Relaxed structures: amorphous Ge22Ga14Te64

A learned potential made each cell by melting and quenching, and DFT then relaxed it at 0 K.

A cell of the glass, with its volume free (14 Ga, 22 Ge and 64 Te atoms), relaxed in r2SCAN+rVV10:
100
Lattice="14.8629 0 0 0 14.8629 0 0 0 14.8629" pbc="T T T"
Ge 5.073 5.453 0.022
Ge 9.065 8.954 0.026
Ga 1.945 8.122 0.241
Te 6.189 0.952 0.342
Ga 5.686 11.465 0.593
Te 13.81 4.299 0.717
Ge 5.57 7.654 0.934
Ge 3.757 0.126 0.952
Te 14.313 8.351 0.958
Te 9.903 3.403 1.117
Te 14.506 0.389 1.169
Te 11.256 10.282 1.291
Te 10.979 14.431 1.396
Ge 1.767 4.163 1.65
Ge 9.547 12.231 1.7
Te 7.901 7.143 1.992
Te 4.702 3.831 2.115
Te 0.756 11.459 2.09
Te 3.488 8.208 2.361
Ga 13.809 6.274 2.452
Ge 13.692 2.457 2.588
Te 5.36 10.912 3.119
Te 11.399 6.51 3.445
Te 3.454 0.028 3.551
Ga 10.205 0.566 3.749
Ga 11.294 9.114 3.724
Ge 12.95 12.461 3.699
Te 7.67 1.256 3.865
Te 1.015 3.002 4.038
Ge 0.726 9.545 4.013
Ge 1.671 12.976 3.966
Te 0.946 5.827 4.138
Ge 8.932 12.022 4.08
Ge 5.776 4.667 4.401
Te 6.625 13.097 4.378
Te 11.86 2.419 4.491
Te 8.289 3.955 4.561
Te 9.018 9.628 4.942
Te 5.848 7.192 5.059
Te 14.532 14.231 5.112
Te 13.192 10.187 5.243
Te 10.747 13.402 5.358
Te 2.275 11.148 5.771
Te 4.287 3.164 5.958
Te 10.011 6.687 6.347
Te 3.641 6.976 6.734
Ge 7.079 2.471 7.024
Te 13.344 4.246 7.035
Ge 1.306 13.371 7.467
Te 9.933 2.209 7.559
Ga 10.79 4.64 7.837
Te 5.314 10.863 7.919
Te 1.642 1.438 7.954
Te 14.341 6.677 8.031
Te 5.525 0.06 8.11
Ga 4.532 4.795 8.073
Te 8.012 7.604 8.223
Te 12.29 0.321 8.561
Te 9.005 12.556 8.605
Ga 3.962 8.808 8.71
Te 13.798 12.719 8.714
Ga 14.147 2.324 8.813
Ga 7.613 10.182 8.834
Te 6.875 4.314 8.996
Te 1.33 9.363 9.026
Te 11.831 9.594 9.132
Te 2.45 4.371 9.627
Ga 3.372 0.399 9.764
Ga 9.953 7.974 9.964
Te 2.66 12.742 10.044
Ge 7.136 13.937 9.952
Ge 13.389 5.785 10.309
Te 10.732 5.473 10.396
Ge 10.424 11.275 10.522
Te 5.164 7.578 10.672
Ga 0.252 12.945 11.029
Te 14.108 3.42 11.153
Ge 2.989 6.34 11.235
Ge 1.274 8.106 11.306
Ge 11.991 0.518 11.433
Te 8.177 0.968 11.412
Te 8.53 9.695 11.509
Te 4.007 1.912 11.796
Te 5.819 12.688 11.848
Te 14.539 0.37 12.118
Te 13.885 7.318 12.322
Te 11.561 12.764 12.324
Ge 5.904 0.356 12.665
Te 14.299 11.217 12.829
Te 2.074 9.91 13.073
Te 6.8 4.716 13.152
Te 11.091 2.579 13.46
Te 2.612 5.674 13.848
Te 10.595 6.966 13.905
Te 5.659 9.322 13.877
Te 7.998 12.379 14.497
Te 3.526 12.79 14.501
Ge 9.214 1.091 14.609
Te 1.773 1.69 14.827
Ga 8.69 5.464 14.819

A cell of the glass, with its volume free (14 Ga, 22 Ge and 64 Te atoms), relaxed in r2SCAN+rVV10:
100
Lattice="14.9482 0 0 0 14.9482 0 0 0 14.9482" pbc="T T T"
Ga 5.838 8.743 0.116
Ga 11.116 1.945 0.398
Te 2.909 8.981 0.552
Ge 3.223 0.318 0.803
Ge 3.249 11.613 0.828
Te 5.681 14.331 1.123
Te 1.388 13.432 1.156
Ge 9.357 13.694 1.449
Te 13.527 1.579 1.544
Te 6.624 3.104 1.865
Te 14.875 6.006 2.047
Ge 8.053 6.286 2.067
Ga 8.776 9.935 2.127
Te 11.964 13.022 2.108
Ge 4.157 4.032 2.184
Te 10.439 7.914 2.364
Te 9.55 1.335 2.494
Te 2.431 2.061 2.482
Te 5.004 12.177 2.639
Te 6.541 8.595 2.653
Ga 13.691 3.812 2.927
Te 1.164 10.524 3.441
Te 11.229 4.406 3.675
Ge 12.173 0.296 3.793
Te 3.605 6.843 3.771
Te 8.46 11.943 3.753
Ge 13.836 8.139 4.005
Ga 1.203 5.852 4.344
Ga 10.966 12.103 4.395
Ge 6.601 3.08 4.539
Te 14.582 14.306 4.785
Te 0.395 3.447 5.078
Ga 2.526 8.962 5.073
Te 7.6 5.445 5.2
Ge 14.642 11.782 5.249
Te 12.181 6.329 5.449
Te 7.85 1.05 5.509
Te 12.457 10.309 5.604
Te 3.71 14.483 5.607
Te 4.27 3.266 5.692
Ga 5.053 5.734 5.777
Te 4.567 10.442 5.957
Te 10.639 13.973 6.175
Te 0.534 7.632 6.253
Te 11.866 2.258 6.555
Te 8.188 8.451 6.594
Ga 13.471 4.307 6.759
Ga 6.013 14.728 6.826
Ga 3.089 12.453 7.029
Te 7.533 12.658 7.489
Ga 5.9 9.007 7.732
Te 0.662 11.705 7.664
Ge 12.642 13.227 7.862
Te 0.801 1.226 8.041
Te 4.388 6.88 8.039
Ge 13.201 0.721 8.262
Te 10.295 5.165 8.32
Ge 8.73 7.194 8.8
Te 4.892 0.77 9.038
Te 14.43 4.656 9.147
Te 8.994 1.742 9.325
Te 6.747 5.467 9.505
Te 3.75 12.692 9.647
Te 2.696 9.867 9.681
Ge 6.389 12.272 9.728
Ga 12.296 5.846 9.887
Te 12.46 8.472 9.939
Te 11.412 12.596 10.207
Te 6.473 9.702 10.284
Te 9.486 9.131 10.424
Te 1.548 0.538 10.59
Te 12.458 1.835 10.618
Ge 6.918 0.996 10.673
Ge 8.665 3.944 10.698
Te 3.293 4.148 10.784
Te 1.468 6.651 11.363
Ge 3.728 8.091 11.499
Te 7.337 13.608 11.773
Ge 14.351 8.359 11.853
Te 0.354 10.902 11.925
Ge 11.833 14.528 11.899
Ga 14.63 1.483 12.084
Te 10.681 5.163 12.073
Ge 5.38 5.319 12.172
Te 6.893 2.926 12.584
Ge 2.666 9.804 12.936
Ge 2.499 3.439 13.191
Te 3.527 1.035 13.265
Te 3.989 12.105 13.286
Te 14.898 3.635 13.516
Te 13.865 14.291 13.528
Te 9.95 0.269 13.637
Te 6.679 10.948 13.867
Te 7.431 6.806 14.211
Te 13.642 11.164 14.201
Te 13.303 8.326 14.284
Ge 10.136 7.835 14.519
Te 9.467 10.536 14.593
Te 3.754 5.165 14.689
Te 11.053 4.578 14.808

A cell of the glass, with its volume free (14 Ga, 22 Ge and 64 Te atoms), relaxed in r2SCAN+rVV10:
100
Lattice="14.9417 0 0 0 14.9417 0 0 0 14.9417" pbc="T T T"
Te 8.565 7.509 0.03
Te 2.292 2.661 0.092
Te 2.549 11.256 0.324
Te 7.287 13.319 0.33
Ge 8.049 10.332 0.519
Ge 4.617 1.557 0.703
Te 13.09 4.457 0.893
Ga 2.198 13.788 0.935
Te 12.282 1.614 1.032
Te 8.981 2.206 1.279
Te 11.058 13.757 1.34
Ge 0.003 11.042 1.372
Te 6.393 3.307 1.638
Te 2.414 4.998 1.588
Te 12.279 7.814 1.609
Te 12.154 10.612 1.761
Te 14.809 13.614 2.042
Ge 8.704 14.653 2.098
Te 4.676 7.67 2.255
Ga 9.648 7.857 2.416
Te 4.206 14.599 2.397
Ga 0.14 4.24 2.637
Te 9.58 10.451 3.003
Te 5.942 10.618 3.198
Te 0.568 1.963 3.781
Te 0.721 9.691 3.767
Ga 13.51 8.122 3.936
Te 8.774 5.959 3.972
Ge 6.316 6.766 4.11
Te 5.272 2.512 4.392
Te 8.319 14.356 4.648
Te 14.491 5.813 4.675
Te 11.935 4.368 5.046
Ge 7.018 12.138 5.075
Ge 6.119 8.965 5.272
Te 12.849 14.759 5.283
Ge 5.141 4.93 5.369
Te 9.497 2.618 5.665
Te 12.411 11.925 5.72
Te 11.778 8.632 5.784
Ge 0.099 11.246 5.823
Ga 1.611 3.112 5.872
Te 2.668 5.535 5.901
Te 1.623 13.338 5.874
Te 3.82 9.073 6.436
Te 3.671 1.602 6.623
Te 8.129 10.214 6.637
Te 5.264 13.203 6.607
Ga 11.029 0.841 7.018
Ge 12.019 6.221 6.956
Ga 14.748 14.766 7.191
Ga 8.805 3.988 7.82
Te 6.274 4.944 7.77
Te 0.496 9.826 7.937
Ge 4.219 11.175 7.921
Te 0.215 2.273 8.06
Te 9.87 13.714 8.191
Te 9.915 6.296 8.463
Ge 12.013 12.266 8.463
Ga 4.977 2.775 8.603
Te 13.958 6.116 8.653
Te 12.272 2.288 8.813
Ge 6.492 10.67 8.819
Ge 1.821 12.018 8.855
Te 14.057 13.546 9.426
Te 6.447 0.85 9.563
Te 9.316 2.222 9.672
Te 11.526 10.03 9.651
Te 3.898 14.449 9.857
Te 7.278 8.46 10.071
Ge 11.981 5.221 10.379
Te 4.373 7.678 10.373
Te 3.359 3.545 10.588
Te 7.208 12.387 10.612
Te 1.617 6.616 10.729
Te 7.618 5.206 11.147
Te 2.571 10.755 11.247
Ge 5.09 5.419 11.419
Ga 13.318 9.557 11.571
Ge 0.75 8.858 11.745
Ge 3.492 0.91 11.976
Ga 7.607 10.264 12.048
Te 13.802 2.99 12.137
Ge 8.225 2.738 12.177
Te 10.618 14.92 12.205
Te 12.153 7.223 12.407
Te 13.573 11.702 13.129
Ga 1.202 12.058 13.065
Te 5.622 0.581 13.426
Ge 11.681 2.062 13.405
Ge 14.132 5.345 13.414
Te 9.896 10.681 13.406
Te 1.4 14.755 13.354
Te 10.146 4.164 13.452
Ge 1.825 5.806 13.636
Te 5.578 10.002 13.688
Te 4.773 5.49 13.965
Ga 9.699 13.278 14.017
Te 1.001 8.249 14.32
Ga 5.948 7.686 14.865

A cell of the glass, with its volume free (14 Ga, 22 Ge and 64 Te atoms), relaxed in r2SCAN+rVV10:
100
Lattice="14.953 0 0 0 14.953 0 0 0 14.953" pbc="T T T"
Ge 3.053 10.293 0.441
Te 13.363 9.133 0.472
Ge 6.994 9.435 0.461
Ge 11.947 1.297 0.637
Ge 3.506 7.87 0.555
Ga 8.741 3.189 0.654
Te 0.511 13.238 0.653
Te 2.005 2.622 0.815
Te 9.467 5.752 0.824
Te 11.299 13.069 0.86
Te 13.153 3.816 1.03
Te 5.267 11.69 0.984
Te 1.251 6.92 1.469
Ga 4.567 2.398 1.733
Te 5.486 7.768 2.203
Te 9.109 9.273 2.152
Te 1.294 10.927 2.222
Ge 11.429 5.201 2.476
Ge 13.511 12.982 2.456
Ga 2.149 4.7 2.565
Te 4.697 14.919 2.6
Te 9.277 1.745 2.795
Ga 9.992 11.626 2.786
Ge 0.842 1.701 3.049
Te 13.412 0.623 3.24
Te 4.546 4.272 3.565
Te 7.992 13.118 3.579
Te 12.54 7.166 3.655
Ge 10.238 3.795 4.048
Ga 4.061 8.769 4.315
Te 2.686 0.335 4.397
Te 0.487 3.885 4.434
Te 12.01 11.414 4.479
Te 4.536 11.278 4.59
Te 8.368 5.357 4.911
Te 1.594 8.21 4.866
Te 6.191 1.588 5.785
Ge 3.71 2.634 5.845
Te 5.446 7.054 5.845
Te 12.089 3.472 5.88
Ge 13.301 6.039 5.995
Ge 8.684 12.987 6.058
Te 7.619 8.925 6.186
Te 10.036 0.25 6.442
Te 10.036 10.825 6.509
Te 1.661 12.338 6.456
Ga 5.769 10.728 6.825
Te 14.544 0.575 7.012
Ga 1.722 9.788 6.969
Ge 9.48 5.897 7.203
Te 11.449 7.565 7.443
Te 6.165 3.632 7.627
Ga 12.136 14.525 7.765
Te 2.132 5.545 7.92
Te 6.819 12.893 7.859
Ga 4.171 7.158 8.102
Te 3.595 0.487 8.241
Te 10.508 3.667 8.226
Te 12.874 12.047 8.212
Te 14.585 9.072 8.409
Ga 0.284 13.261 8.422
Te 3.905 9.73 8.607
Te 14.505 2.49 9.063
Ge 8.184 6.515 9.234
Ge 5.046 2.208 9.603
Te 0.718 6.916 9.811
Ge 12.16 5.758 9.856
Ga 1.832 1.414 9.957
Te 5.716 6.026 9.979
Te 8.492 8.994 10.051
Te 11.994 0.716 10.256
Ge 11.275 11.281 10.317
Te 9.829 13.629 10.286
Te 7.22 1.524 10.824
Te 1.093 13.961 10.833
Te 9.588 5.125 10.973
Te 3.263 3.085 11.363
Ge 6.011 8.47 11.437
Te 12.315 8.132 11.474
Te 6.286 11.829 11.498
Te 13.524 4.121 11.896
Ga 13.648 14.347 11.926
Te 13.259 11.758 12.126
Ge 9.68 7.898 12.232
Ge 8.54 12.738 12.502
Te 2.597 10.96 12.934
Ga 6.273 0.92 13.158
Te 3.866 14.918 13.202
Te 4.124 6.496 13.384
Ge 4.66 12.476 13.441
Te 10.198 2.407 13.514
Te 6.905 6.833 13.477
Te 0.253 5.747 13.573
Te 9.446 10.467 13.567
Ge 12.909 7.097 13.826
Ge 11.679 4.661 13.876
Te 14.198 0.778 14.013
Ga 11.944 11.023 14.298
Te 7.987 14.357 14.47
Te 6.203 3.131 14.712

A cell of the glass, with its volume free (14 Ga, 22 Ge and 64 Te atoms), relaxed in r2SCAN+rVV10:
100
Lattice="14.9117 0 0 0 14.9117 0 0 0 14.9117" pbc="T T T"
Ge 5.766 1.286 0.1
Te 12.206 5.049 0.421
Ge 2.912 5.244 0.622
Te 6.115 13.235 0.616
Ga 10.614 14.175 0.608
Te 2.029 14.288 0.887
Ge 12.374 2.281 1.021
Te 7.846 2.756 1.061
Te 12.026 9.353 1.271
Te 8.473 7.379 1.549
Te 13.04 13.926 1.564
Te 1.25 11.183 1.695
Te 0.805 4.892 2.145
Ge 10.281 4.845 2.451
Te 4.801 5.478 2.48
Te 8.96 13.629 2.537
Te 0.669 8.639 2.639
Te 4.584 1.29 2.997
Te 5.105 9.406 2.966
Ga 8.679 1.273 3.086
Ga 10.473 8.243 3.066
Ge 4.964 13.475 3.056
Ge 3.32 11.491 3.319
Te 11.016 2.346 3.582
Ga 2.655 5.155 3.998
Te 0.033 1.744 4.068
Te 11.707 6.304 4.307
Te 0.923 14.093 4.541
Ga 6.862 10.502 4.731
Te 6.691 1.767 4.77
Te 9.493 9.999 4.816
Te 13.045 11.498 4.751
Ge 0.145 9.836 4.91
Te 8.742 5.824 5.059
Ge 5.019 7.747 5.198
Te 6.488 13.021 5.153
Te 5.991 5.359 5.428
Te 2.46 7.363 5.624
Te 2.284 11.164 5.735
Te 3.102 3.538 6.125
Te 11.844 14.643 6.298
Te 3.154 14.665 6.318
Ga 0.656 2.553 6.492
Ga 8.818 8.023 6.54
Ge 14.265 13.266 6.666
Te 14.167 8.319 6.792
Te 6.313 9.131 7.026
Ge 12.125 10.009 7.016
Te 10.355 3.422 7.316
Te 13.873 4.315 7.322
Ga 2.767 5.693 7.682
Te 8.616 11.72 8.026
Te 7.872 1.33 8.057
Te 1.227 0.564 8.165
Ga 10.714 13.197 8.282
Ga 11.683 1.442 8.364
Te 10.676 7.689 8.421
Te 5.542 14.655 8.499
Ge 0.698 5.346 8.927
Te 12.892 11.847 9.107
Ge 10.206 5.128 9.332
Te 3.737 11.74 9.305
Te 4.452 6.628 9.438
Te 7.662 5.268 9.793
Te 1.722 9.828 9.824
Te 9.729 0.252 9.908
Te 13.588 0.858 9.998
Te 14.495 7.253 10.325
Te 6.89 9.279 10.611
Te 1.491 3.558 10.694
Ge 8.807 11.294 10.699
Te 11.745 10.026 10.918
Ga 5.367 0.175 11.042
Ge 3.425 5.163 11.308
Te 11.976 4.335 11.369
Ga 5.136 11.168 11.397
Ga 7.738 7.022 11.764
Ge 12.173 1.655 12.118
Te 6.798 13.098 12.064
Te 3.022 14.842 12.11
Te 6.794 2.12 12.159
Ga 1.235 10.402 12.301
Te 14.581 12.737 12.369
Te 10.305 7.456 12.553
Ge 5.13 4.042 12.678
Ge 14.789 6.277 12.826
Te 2.572 6.823 13.283
Te 10.326 12.866 13.274
Ge 12.603 11.029 13.351
Ge 10.247 4.821 13.465
Te 14.449 1.96 13.598
Te 3.6 10.716 13.554
Te 6.399 6.027 13.817
Te 14.651 8.866 13.782
Ge 3.807 13.344 14.081
Te 8.555 10.888 14.17
Te 10.126 1.671 14.329
Te 3.387 2.958 14.367
Ge 14.639 14.402 14.467
Ge 9.912 8.79 14.83

A cell of the glass, with its volume free (14 Ga, 22 Ge and 64 Te atoms), relaxed in r2SCAN+rVV10:
100
Lattice="14.8562 0 0 0 14.8562 0 0 0 14.8562" pbc="T T T"
Te 3.973 5.477 0.145
Ga 8.636 4.682 0.298
Ge 3.528 13.553 0.457
Ge 3.487 9.791 0.677
Te 9.091 10.388 0.836
Te 5.882 14.706 0.797
Te 2.152 0.815 1.055
Te 14.829 7.701 1.187
Te 10.939 5.454 1.396
Ge 8.741 7.795 1.595
Ge 11.015 13.099 1.615
Ge 3.733 7.517 1.759
Ge 0.599 12.139 1.788
Ge 12.29 9.789 2.013
Te 6.786 4.006 2.144
Te 12.946 0.132 2.16
Te 14.767 3.725 2.325
Te 9.142 0.572 2.483
Te 3.306 11.841 2.455
Te 6.132 8.18 2.8
Te 14.82 9.849 3.126
Ga 0.341 6.136 3.289
Ge 8.568 2.809 3.656
Ge 10.411 4.469 3.732
Te 14.795 13.79 3.859
Te 11.559 11.721 3.954
Te 2.785 6.855 4.09
Te 6.928 11.863 4.138
Ge 6.31 5.85 4.176
Te 10.175 8.604 4.262
Te 3.289 2.25 4.613
Te 10.941 0.342 4.68
Te 5.396 0.455 4.882
Ga 9.199 10.977 4.871
Te 14.267 2.547 4.998
Ge 12.419 4.408 5.244
Te 8.93 6.19 5.171
Te 13.535 6.731 5.254
Ga 7.469 1.98 5.696
Te 3.289 10.209 5.698
Te 2.427 12.87 6.03
Ga 5.863 10.795 6.281
Te 8.952 0.128 6.741
Te 13.835 10.657 6.877
Ga 3.003 3.046 7.072
Te 6.832 8.43 7.149
Ga 4.532 14.168 7.18
Te 4.545 5.28 7.439
Te 11.264 3.658 7.488
Te 9.451 11.589 7.541
Te 0.523 3.675 7.567
Te 7.041 3.718 7.623
Te 1.952 7.239 7.71
Te 12.218 14.687 7.74
Te 11.337 7.983 7.937
Ga 0.746 12.271 8.012
Ga 12.006 12.109 8.126
Ge 9.003 9.152 8.43
Te 5.806 12.332 8.396
Te 14.835 14.677 8.64
Ge 3.595 9.231 8.665
Te 3.698 1.181 8.855
Ge 11.471 5.668 9.135
Ge 14.033 9.245 9.287
Ga 6.152 2.081 9.523
Ge 1.353 5.429 9.601
Te 1.582 10.689 9.918
Ge 3.956 5.231 10.142
Te 7.741 0.23 10.277
Te 11.225 1.922 10.59
Te 9.293 5.374 10.556
Te 12.554 11.316 10.572
Te 13.526 5.433 10.821
Ge 14.02 2.649 10.874
Te 8.361 9.537 10.984
Te 4.254 7.717 11.176
Te 5.924 3.911 11.384
Ge 10.026 11.656 11.623
Te 1.568 7.249 11.786
Te 2.08 3.101 11.928
Te 4.772 11.559 11.927
Te 1.006 13.886 11.993
Ga 9.5 7.396 12.255
Ge 10.984 3.949 12.412
Te 11.958 14.781 12.383
Ga 7.546 0.942 12.742
Te 11.816 8.031 13.172
Ge 2.724 12.459 13.231
Ga 1.193 1.169 13.502
Ga 1.854 5.175 13.528
Te 5.263 1.901 13.588
Te 13.474 2.112 13.62
Ge 10.762 10.369 13.681
Te 7.58 6.762 13.938
Te 9.4 2.453 14.002
Te 1.487 10.253 13.988
Te 7.896 13.586 14.118
Te 5.73 10.505 14.311
Te 14.316 5.06 14.507
Te 12.765 11.73 14.8
